Relaxed structures from a DFT study of the etch step (*Si)GeF3 + HF(g) → *SiH + GeF4(g) (HF breaking the last Ge-Si back bond; once the site has reacted with 2 F2) on Si0.5Ge0.5(100)-(2×1), with one F on each dimer atom

They can include metastable forms and reference structures, such as a clean host or a free molecule. Learned potentials proposed many of the starting structures, and made any amorphous part.

A slab (F12Ge28H16Si28), relaxed in r2SCAN+rVV10 with the first 32 atoms held:
84
Lattice="11.0667 0 0 0 11.0667 0 0 0 25" pbc="T T F"
H 3.6 0.84 6.01
H 9.12 0.84 6.01
H 4.7 1.92 6.02
H 10.26 1.95 6.04
H 0.81 3.58 6.04
H 6.37 3.6 6.02
H 1.93 4.68 6.03
H 7.48 4.72 6.05
H 9.13 6.33 6.04
H 3.58 6.37 6
H 4.72 7.49 6.04
H 10.24 7.5 6.04
H 0.83 9.1 6.05
H 6.34 9.12 6.04
H 1.93 10.23 6.02
H 7.47 10.22 6.02
Ge 2.77 0 6.96
Ge 8.3 0 6.96
Si 0 2.77 6.96
Ge 5.53 2.77 6.96
Ge 2.77 5.53 6.96
Si 8.3 5.53 6.96
Si 0 8.3 6.96
Si 5.53 8.3 6.96
Si 1.38 1.38 8.34
Ge 6.92 1.38 8.34
Si 4.15 4.15 8.34
Ge 9.68 4.15 8.34
Si 1.38 6.92 8.34
Si 6.92 6.92 8.34
Ge 4.15 9.68 8.34
Ge 9.68 9.68 8.34
Si 2.725 2.802 9.672
Si 0.042 5.515 9.699
Ge 5.557 5.522 9.722
Ge 2.75 8.279 9.712
Si 8.254 8.303 9.688
Si 5.547 11.046 9.717
Ge 0.001 0.032 9.753
Ge 8.318 2.759 9.807
Ge 4.132 1.399 10.998
Ge 9.681 6.929 10.995
Si 1.439 9.714 11.042
Si 1.351 4.12 11.115
Si 6.963 4.216 11.14
Si 9.689 1.358 11.204
Ge 4.131 6.896 11.157
Ge 6.886 9.643 11.164
Ge 0.043 8.335 12.347
Ge 5.545 2.788 12.406
Si 2.788 11.058 12.383
Si 0 2.738 12.518
Si 8.352 5.619 12.467
Ge 2.715 5.496 12.573
Si 5.454 8.283 12.579
Ge 8.319 11.022 12.635
Si 1.403 1.295 13.784
Si 6.785 6.774 13.827
Ge 6.818 1.375 13.946
Ge 4.122 4.051 13.949
Ge 9.663 4.176 13.865
Ge 1.316 6.981 13.921
Si 4.097 9.75 13.867
Si 9.872 9.657 13.858
F 9.294 8.424 14.771
Si 4.995 0.427 15.142
Ge 3.225 2.116 15.093
Ge 7.747 3.291 15.107
Si 5.951 4.98 15.102
Ge 2.244 8.896 15.12
Si 0.51 10.648 15.099
Si 0.005 5.504 15.232
F 7.322 9.863 15.454
Ge 7.04 8.158 15.75
F 1.04 4.522 15.934
F 5.369 8.289 16.213
F 10.228 6.224 16.357
F 0.111 0.034 16.572
F 5.697 5.454 16.604
F 5.263 0.131 16.678
F 2.782 2.44 16.743
F 8.221 2.963 16.748
F 2.584 8.486 16.771
F 7.889 7.822 17.183

A slab (F13Ge28H17Si28), relaxed in r2SCAN+rVV10 with the first 32 atoms held:
86
Lattice="11.0667 0 0 0 11.0667 0 0 0 25" pbc="T T F"
H 3.6 0.84 6.01
H 9.12 0.84 6.01
H 4.7 1.92 6.02
H 10.26 1.95 6.04
H 0.81 3.58 6.04
H 6.37 3.6 6.02
H 1.93 4.68 6.03
H 7.48 4.72 6.05
H 9.13 6.33 6.04
H 3.58 6.37 6
H 4.72 7.49 6.04
H 10.24 7.5 6.04
H 0.83 9.1 6.05
H 6.34 9.12 6.04
H 1.93 10.23 6.02
H 7.47 10.22 6.02
Ge 2.77 0 6.96
Ge 8.3 0 6.96
Si 0 2.77 6.96
Ge 5.53 2.77 6.96
Ge 2.77 5.53 6.96
Si 8.3 5.53 6.96
Si 0 8.3 6.96
Si 5.53 8.3 6.96
Si 1.38 1.38 8.34
Ge 6.92 1.38 8.34
Si 4.15 4.15 8.34
Ge 9.68 4.15 8.34
Si 1.38 6.92 8.34
Si 6.92 6.92 8.34
Ge 4.15 9.68 8.34
Ge 9.68 9.68 8.34
Si 2.718 2.802 9.671
Si 0.038 5.515 9.703
Ge 5.567 5.52 9.719
Ge 2.751 8.281 9.71
Si 8.255 8.298 9.69
Si 5.547 11.041 9.716
Ge -0.001 0.042 9.755
Ge 8.321 2.761 9.809
Ge 4.124 1.394 10.986
Ge 9.671 6.919 11.007
Si 1.438 9.719 11.035
Si 1.341 4.115 11.119
Si 6.969 4.217 11.145
Ge 4.144 6.896 11.143
Si 9.693 1.373 11.216
Ge 6.89 9.637 11.165
Ge 0.044 8.336 12.333
Ge 5.541 2.78 12.379
Si 2.782 11.062 12.381
Ge 2.736 5.488 12.54
Si 8.351 5.612 12.503
Si 11.051 2.763 12.558
Si 5.455 8.278 12.583
Ge 8.322 11.021 12.628
Si 1.395 1.293 13.79
Ge 6.819 1.385 13.913
Ge 4.128 4.041 13.92
Si 6.762 6.755 13.854
Ge 1.355 6.983 13.869
Si 9.875 9.652 13.851
Si 4.102 9.759 13.861
Ge 9.654 4.203 13.956
F 9.284 8.409 14.749
Si 5.004 0.443 15.123
Ge 3.225 2.118 15.079
Ge 7.721 3.261 15.15
Si 5.918 4.959 15.143
Ge 2.253 8.888 15.103
Si 0.513 10.634 15.1
Si 0.087 5.544 15.241
F 7.363 9.894 15.473
Ge 7.043 8.199 15.732
F 1.114 4.517 15.892
F 5.415 8.337 16.302
F 10.523 6.397 16.414
F 0.12 0.005 16.579
F 5.487 5.451 16.594
F 5.28 0.153 16.659
F 2.808 2.445 16.735
F 8.156 2.676 16.724
F 2.592 8.451 16.749
F 8.196 5.342 16.997
F 7.948 7.875 17.176
H 8.274 6.23 17.294

A slab (F13Ge28H17Si28), relaxed in r2SCAN+rVV10 with the first 32 atoms held:
86
Lattice="11.0667 0 0 0 11.0667 0 0 0 25" pbc="T T F"
H 3.6 0.84 6.01
H 9.12 0.84 6.01
H 4.7 1.92 6.02
H 10.26 1.95 6.04
H 0.81 3.58 6.04
H 6.37 3.6 6.02
H 1.93 4.68 6.03
H 7.48 4.72 6.05
H 9.13 6.33 6.04
H 3.58 6.37 6
H 4.72 7.49 6.04
H 10.24 7.5 6.04
H 0.83 9.1 6.05
H 6.34 9.12 6.04
H 1.93 10.23 6.02
H 7.47 10.22 6.02
Ge 2.77 0 6.96
Ge 8.3 0 6.96
Si 0 2.77 6.96
Ge 5.53 2.77 6.96
Ge 2.77 5.53 6.96
Si 8.3 5.53 6.96
Si 0 8.3 6.96
Si 5.53 8.3 6.96
Si 1.38 1.38 8.34
Ge 6.92 1.38 8.34
Si 4.15 4.15 8.34
Ge 9.68 4.15 8.34
Si 1.38 6.92 8.34
Si 6.92 6.92 8.34
Ge 4.15 9.68 8.34
Ge 9.68 9.68 8.34
Si 2.719 2.802 9.671
Si 0.035 5.516 9.702
Ge 5.564 5.522 9.719
Ge 2.755 8.279 9.713
Si 8.254 8.299 9.691
Si 5.548 11.039 9.715
Ge 0.001 0.039 9.754
Ge 8.32 2.763 9.807
Ge 4.124 1.388 10.984
Ge 9.67 6.92 11.01
Si 1.439 9.717 11.035
Si 1.34 4.118 11.115
Si 6.968 4.219 11.143
Si 9.693 1.373 11.209
Ge 4.15 6.9 11.153
Ge 6.888 9.636 11.168
Ge 0.043 8.338 12.336
Ge 5.538 2.781 12.374
Si 2.784 11.057 12.382
Si 11.055 2.756 12.548
Ge 2.727 5.492 12.539
Si 8.342 5.617 12.503
Si 5.466 8.276 12.6
Ge 8.327 11.023 12.621
Si 1.396 1.29 13.787
Ge 6.808 1.368 13.908
Ge 4.112 4.033 13.908
Ge 9.659 4.202 13.933
Si 6.779 6.766 13.883
Ge 1.347 6.983 13.877
Si 9.872 9.656 13.851
Si 4.098 9.752 13.866
F 9.277 8.421 14.747
Si 4.999 0.431 15.129
Ge 3.224 2.114 15.082
Ge 7.698 3.277 15.087
Si 5.895 4.967 15.116
Ge 2.248 8.888 15.11
Si 0.51 10.637 15.099
Si 0.066 5.547 15.243
F 7.264 9.869 15.333
Ge 7.056 8.182 15.785
F 1.086 4.521 15.907
F 5.394 8.287 16.28
F 10.453 6.38 16.393
F 0.115 0.025 16.573
F 5.48 5.391 16.592
F 5.288 0.15 16.665
F 2.8 2.454 16.733
F 8.103 2.823 16.757
F 2.585 8.458 16.757
F 8.154 5.308 17.208
F 7.959 8.072 17.216
H 8.168 4.405 17.46

A slab (F13Ge28H17Si28), relaxed in r2SCAN+rVV10 with the first 32 atoms held:
86
Lattice="11.0667 0 0 0 11.0667 0 0 0 25" pbc="T T F"
H 3.6 0.84 6.01
H 9.12 0.84 6.01
H 4.7 1.92 6.02
H 10.26 1.95 6.04
H 0.81 3.58 6.04
H 6.37 3.6 6.02
H 1.93 4.68 6.03
H 7.48 4.72 6.05
H 9.13 6.33 6.04
H 3.58 6.37 6
H 4.72 7.49 6.04
H 10.24 7.5 6.04
H 0.83 9.1 6.05
H 6.34 9.12 6.04
H 1.93 10.23 6.02
H 7.47 10.22 6.02
Ge 2.77 0 6.96
Ge 8.3 0 6.96
Si 0 2.77 6.96
Ge 5.53 2.77 6.96
Ge 2.77 5.53 6.96
Si 8.3 5.53 6.96
Si 0 8.3 6.96
Si 5.53 8.3 6.96
Si 1.38 1.38 8.34
Ge 6.92 1.38 8.34
Si 4.15 4.15 8.34
Ge 9.68 4.15 8.34
Si 1.38 6.92 8.34
Si 6.92 6.92 8.34
Ge 4.15 9.68 8.34
Ge 9.68 9.68 8.34
Si 2.717 2.805 9.675
Si 0.037 5.516 9.71
Ge 5.56 5.521 9.722
Ge 2.746 8.277 9.748
Si 8.259 8.298 9.694
Si 5.545 11.038 9.712
Ge 0.014 0.02 9.753
Ge 8.313 2.787 9.758
Ge 4.106 1.369 10.982
Ge 9.648 6.894 11.024
Si 9.75 1.477 11.107
Si 1.361 4.136 11.131
Si 6.948 4.173 11.118
Si 1.364 9.654 11.105
Ge 4.187 6.909 11.189
Ge 6.927 9.678 11.162
Ge 5.533 2.745 12.378
Si 2.757 11.027 12.365
Ge 8.367 0.146 12.464
Si 8.324 5.535 12.471
Ge 10.994 8.29 12.476
Si 0.019 2.758 12.559
Ge 2.733 5.512 12.568
Si 5.544 8.298 12.624
Si 1.395 1.24 13.805
Si 4.086 9.721 13.823
Si 9.736 9.84 13.796
Ge 6.847 1.377 13.92
Ge 4.103 3.991 13.896
Ge 9.636 4.16 13.947
Si 6.802 6.691 13.865
Ge 1.309 6.928 13.973
F 8.39 9.168 14.466
Si 5.039 0.362 15.082
Ge 3.26 2.048 15.083
Si 5.868 4.932 15.114
Ge 2.233 8.873 15.101
Si 0.456 10.596 15.124
Ge 7.696 3.275 15.177
Si 0.21 5.278 15.282
F 1.327 4.126 15.365
F 9.824 7.532 15.593
Ge 8.091 7.308 15.791
F 8.344 0.021 16.278
F 5.426 5.472 16.549
F 0.17 11.039 16.622
F 5.417 10.98 16.565
F 2.735 8.513 16.73
H 8.026 10.303 16.679
F 2.902 2.368 16.755
F 8.129 2.899 16.811
F 10.966 5.561 16.797
F 8.161 5.909 16.807
F 7.659 8.563 16.908

A slab (F9Ge27H17Si28), relaxed in r2SCAN+rVV10 with the first 32 atoms held:
81
Lattice="11.0667 0 0 0 11.0667 0 0 0 25" pbc="T T F"
H 3.6 0.84 6.01
H 9.12 0.84 6.01
H 4.7 1.92 6.02
H 10.26 1.95 6.04
H 0.81 3.58 6.04
H 6.37 3.6 6.02
H 1.93 4.68 6.03
H 7.48 4.72 6.05
H 9.13 6.33 6.04
H 3.58 6.37 6
H 4.72 7.49 6.04
H 10.24 7.5 6.04
H 0.83 9.1 6.05
H 6.34 9.12 6.04
H 1.93 10.23 6.02
H 7.47 10.22 6.02
Ge 2.77 0 6.96
Ge 8.3 0 6.96
Si 0 2.77 6.96
Ge 5.53 2.77 6.96
Ge 2.77 5.53 6.96
Si 8.3 5.53 6.96
Si 0 8.3 6.96
Si 5.53 8.3 6.96
Si 1.38 1.38 8.34
Ge 6.92 1.38 8.34
Si 4.15 4.15 8.34
Ge 9.68 4.15 8.34
Si 1.38 6.92 8.34
Si 6.92 6.92 8.34
Ge 4.15 9.68 8.34
Ge 9.68 9.68 8.34
Si 2.726 2.805 9.669
Si 0.046 5.522 9.7
Ge 5.547 5.525 9.717
Ge 2.728 8.288 9.747
Si 8.262 8.302 9.687
Si 5.554 11.046 9.712
Ge 0.007 0.022 9.758
Ge 8.325 2.749 9.78
Ge 4.121 1.384 10.984
Ge 9.661 6.903 11.001
Si 1.371 4.138 11.113
Si 6.944 4.166 11.088
Si 1.361 9.677 11.117
Si 9.721 1.395 11.179
Ge 4.157 6.918 11.173
Ge 6.916 9.664 11.157
Ge 5.528 2.78 12.394
Si 8.301 5.551 12.396
Si 2.776 11.052 12.366
Si 0.033 2.758 12.518
Ge 10.983 8.306 12.474
Ge 8.352 0.019 12.595
Ge 2.735 5.512 12.58
Si 5.528 8.286 12.583
Si 1.485 1.357 13.783
Ge 9.662 4.186 13.831
Si 6.909 6.814 13.813
Si 4.131 9.755 13.809
Ge 6.848 1.407 13.93
Ge 4.199 4.116 13.959
Ge 1.324 6.974 13.952
Si 9.838 9.802 13.954
H 7.78 7.568 14.74
Si 5.031 0.422 15.097
Ge 3.306 2.174 15.096
Ge 7.761 3.326 15.112
Si 6.026 5.082 15.115
Ge 2.29 8.914 15.085
Si 0.598 10.717 15.086
Si 11.02 5.532 15.235
F 9.023 9.116 15.16
F 0.901 4.558 16.058
F 10.113 6.333 16.259
F 0.218 0.066 16.577
F 5.69 5.528 16.609
F 5.389 11.055 16.588
F 2.837 2.459 16.747
F 8.249 2.948 16.742
F 2.762 8.524 16.717
